Relaxed structures: Fm-3m Pt(110) on Pnma LaFeO3(100)

4 cells of Pt(110) on 1 of LaFeO3(100), with [1-10] along [001]; the film is strained by −0.6% and −0.7% in the plane and +1.2% along its normal. The learned potential PET-MAD placed the film on the substrate, for up to three pairs of terminations. DFT then relaxed up to 6 Å on each side of the interface, with the rest of the substrate held and the rest of the film rigid, and the same atoms of each slab alone.

The interface (Fe14La14O42Pt36), relaxed in r2SCAN+rVV10:
106
Lattice="5.5332 0 0 0 7.8196 0 0 0 44.8" pbc="T T F"
O 3.807 0.089 6.79
O 3.803 3.819 6.789
La 2.934 5.866 7.62
O 0.402 1.957 7.66
Fe 5.383 0.086 7.834
La 2.817 1.957 7.842
Fe 5.381 3.827 7.833
O 5.338 5.861 7.826
O 1.54 4.141 8.86
O 1.538 7.588 8.856
O 4.352 0.262 9.428
O 4.351 3.643 9.427
La 0.08 5.864 10.31
Fe 2.748 0.021 10.49
O 2.384 1.955 10.452
Fe 2.749 3.89 10.49
O 3.104 5.865 10.478
La 5.513 1.955 10.694
O 1.223 4.206 11.713
O 1.223 7.522 11.714
O 3.972 0.311 12.054
O 3.972 3.599 12.054
La 2.731 5.865 13.092
O 0.413 1.955 13.18
Fe 0 0 13.257
Fe 0 3.91 13.257
O 5.12 5.865 13.335
La 2.802 1.955 13.423
O 1.561 4.221 14.461
O 1.561 7.508 14.461
O 4.328 0.311 14.826
O 4.328 3.599 14.826
La 0.035 5.865 15.863
Fe 2.767 0 16.029
O 2.353 1.955 15.951
Fe 2.767 3.91 16.029
O 3.18 5.865 16.107
La 5.498 1.955 16.195
O 1.206 4.221 17.233
O 1.206 7.508 17.233
O 3.972 0.311 17.598
O 3.972 3.599 17.598
La 2.731 5.865 18.635
O 0.413 1.955 18.723
Fe 0 0 18.801
Fe 0 3.91 18.801
O 5.12 5.865 18.879
La 2.802 1.955 18.967
O 1.561 4.221 20.005
O 1.561 7.508 20.005
O 4.323 0.301 20.371
O 4.323 3.609 20.371
La 0.033 5.865 21.402
O 2.395 1.955 21.489
Fe 2.762 0.011 21.557
Fe 2.762 3.9 21.557
O 3.151 5.865 21.634
La 5.503 1.956 21.755
O 1.154 4.141 22.675
O 1.153 7.59 22.674
O 3.937 0.28 23.197
O 3.938 3.63 23.196
La 2.813 5.865 24.092
O 0.255 1.955 24.227
O 5.186 5.864 24.207
Fe 0.01 3.946 24.317
Fe 0.01 7.783 24.316
La 2.769 1.955 24.521
O 1.765 4.054 25.144
O 1.765 7.678 25.141
Pt 4.61 0 26.906
Pt 4.61 3.878 26.907
Pt 1.83 3.895 27.108
Pt 1.829 7.799 27.108
Pt 0.418 1.938 28.285
Pt 3.248 1.938 28.262
Pt 0.411 5.848 28.283
Pt 3.253 5.848 28.25
Pt 1.827 3.893 29.708
Pt 4.589 3.892 29.714
Pt 1.827 7.801 29.708
Pt 4.589 7.803 29.714
Pt 0.437 1.937 31.122
Pt 3.204 1.937 31.114
Pt 0.438 5.846 31.122
Pt 3.204 5.846 31.113
Pt 1.82 3.891 32.524
Pt 4.587 3.891 32.524
Pt 1.82 7.801 32.524
Pt 4.587 7.801 32.524
Pt 0.438 1.937 33.903
Pt 3.205 1.937 33.903
Pt 0.438 5.847 33.903
Pt 3.205 5.847 33.903
Pt 1.823 3.893 35.306
Pt 4.59 3.893 35.306
Pt 1.823 7.803 35.306
Pt 4.59 7.803 35.306
Pt 0.443 1.938 36.805
Pt 3.21 1.938 36.805
Pt 0.443 5.847 36.805
Pt 3.21 5.847 36.805
Pt 1.83 3.893 38.01
Pt 4.597 3.893 38.01
Pt 1.83 7.803 38.01
Pt 4.597 7.803 38.01

The strained slab of Fm-3m Pt(110) alone (Pt36), relaxed in r2SCAN+rVV10:
36
Lattice="5.5332 0 0 0 7.8196 0 0 0 24" pbc="T T F"
Pt 1.829 3.89 6.546
Pt 4.594 3.89 6.546
Pt 1.828 7.799 6.546
Pt 4.595 7.799 6.546
Pt 0.442 1.935 7.751
Pt 3.209 1.935 7.751
Pt 0.442 5.844 7.751
Pt 3.209 5.845 7.752
Pt 1.821 3.889 9.242
Pt 4.587 3.889 9.242
Pt 1.821 7.799 9.242
Pt 4.587 7.799 9.242
Pt 0.436 1.934 10.612
Pt 3.203 1.934 10.612
Pt 0.436 5.844 10.612
Pt 3.203 5.844 10.612
Pt 1.82 3.889 12.007
Pt 4.586 3.889 12.007
Pt 1.82 7.799 12.007
Pt 4.586 7.799 12.007
Pt 0.438 1.935 13.386
Pt 3.204 1.935 13.386
Pt 0.438 5.845 13.386
Pt 3.204 5.845 13.386
Pt 1.823 3.891 14.789
Pt 4.59 3.891 14.789
Pt 1.823 7.801 14.789
Pt 4.59 7.801 14.789
Pt 0.443 1.935 16.288
Pt 3.209 1.935 16.288
Pt 0.443 5.845 16.288
Pt 3.209 5.845 16.288
Pt 1.83 3.89 17.493
Pt 4.596 3.89 17.493
Pt 1.83 7.8 17.493
Pt 4.596 7.8 17.493

The interface (Fe14La14O42Pt36), relaxed in r2SCAN+rVV10:
106
Lattice="5.5332 0 0 0 7.8196 0 0 0 44.8" pbc="T T F"
O 2.05 3.878 6.808
O 3.826 0.021 6.865
O 0.181 1.993 7.801
Fe 0.411 3.865 7.756
O 5.289 5.624 7.755
La 2.92 5.769 7.835
Fe 5.365 0.057 7.877
La 2.816 1.887 7.919
O 1.488 7.561 8.752
O 4.061 3.632 9.267
O 1.283 4.092 9.397
O 4.355 0.176 9.512
La 0.024 5.834 10.45
O 2.352 1.876 10.525
Fe 2.776 0.005 10.647
Fe 2.728 3.854 10.621
O 3.069 5.876 10.58
La 5.479 2.037 10.669
O 1.2 7.496 11.773
O 1.254 4.212 11.917
O 3.972 0.311 12.146
O 3.972 3.599 12.146
La 2.731 5.865 13.184
O 0.413 1.955 13.272
Fe 0 0 13.35
Fe 0 3.91 13.35
O 5.12 5.865 13.428
La 2.802 1.955 13.516
O 1.561 4.221 14.554
O 1.561 7.508 14.554
O 4.328 0.311 14.918
O 4.328 3.599 14.918
O 2.353 1.955 16.044
La 0.035 5.865 15.956
Fe 2.767 0 16.122
Fe 2.767 3.91 16.122
O 3.18 5.865 16.2
La 5.498 1.955 16.288
O 1.206 4.221 17.325
O 1.206 7.508 17.325
O 3.972 0.311 17.69
O 3.972 3.599 17.69
La 2.731 5.865 18.728
O 0.413 1.955 18.816
Fe 0 0 18.894
Fe 0 3.91 18.894
O 5.12 5.865 18.971
La 2.802 1.955 19.059
O 1.561 4.221 20.097
O 1.561 7.508 20.097
O 4.31 3.585 20.399
O 4.325 0.303 20.459
O 2.403 1.97 21.619
Fe 2.815 3.927 21.624
La 0.043 5.853 21.558
Fe 2.751 7.81 21.619
O 3.16 5.875 21.689
La 5.497 1.931 21.802
O 1.151 7.615 22.741
O 1.393 4.147 23.031
O 4.138 3.663 23.054
O 3.95 0.249 23.259
La 2.789 5.913 24.203
O 5.213 5.862 24.25
O 0.22 2.01 24.299
La 2.66 1.953 24.337
Fe 5.52 3.958 24.417
Fe 5.479 7.807 24.488
O 1.737 7.729 25.182
O 3.112 3.934 25.5
Pt 1.502 4.133 26.753
Pt 4.457 0.14 26.937
Pt 4.445 4.035 26.999
Pt 1.66 0.139 27.14
Pt 0.27 2.113 28.308
Pt 3.043 2.114 28.279
Pt 0.253 5.956 28.32
Pt 3.038 5.971 28.264
Pt 1.643 0.131 29.726
Pt 4.401 0.121 29.727
Pt 1.656 4.036 29.707
Pt 4.413 4.029 29.737
Pt 0.256 2.076 31.131
Pt 3.019 2.087 31.132
Pt 0.255 5.996 31.13
Pt 3.019 5.989 31.127
Pt 1.636 0.131 32.541
Pt 4.402 0.131 32.541
Pt 1.636 4.04 32.541
Pt 4.402 4.04 32.541
Pt 0.254 2.086 33.919
Pt 3.021 2.086 33.919
Pt 0.254 5.996 33.919
Pt 3.021 5.996 33.919
Pt 1.639 0.132 35.323
Pt 4.406 0.132 35.323
Pt 1.639 4.042 35.323
Pt 4.406 4.042 35.323
Pt 0.259 2.087 36.822
Pt 3.025 2.087 36.822
Pt 0.259 5.996 36.822
Pt 3.025 5.996 36.822
Pt 1.646 0.132 38.026
Pt 4.412 0.132 38.026
Pt 1.646 4.042 38.026
Pt 4.412 4.042 38.026
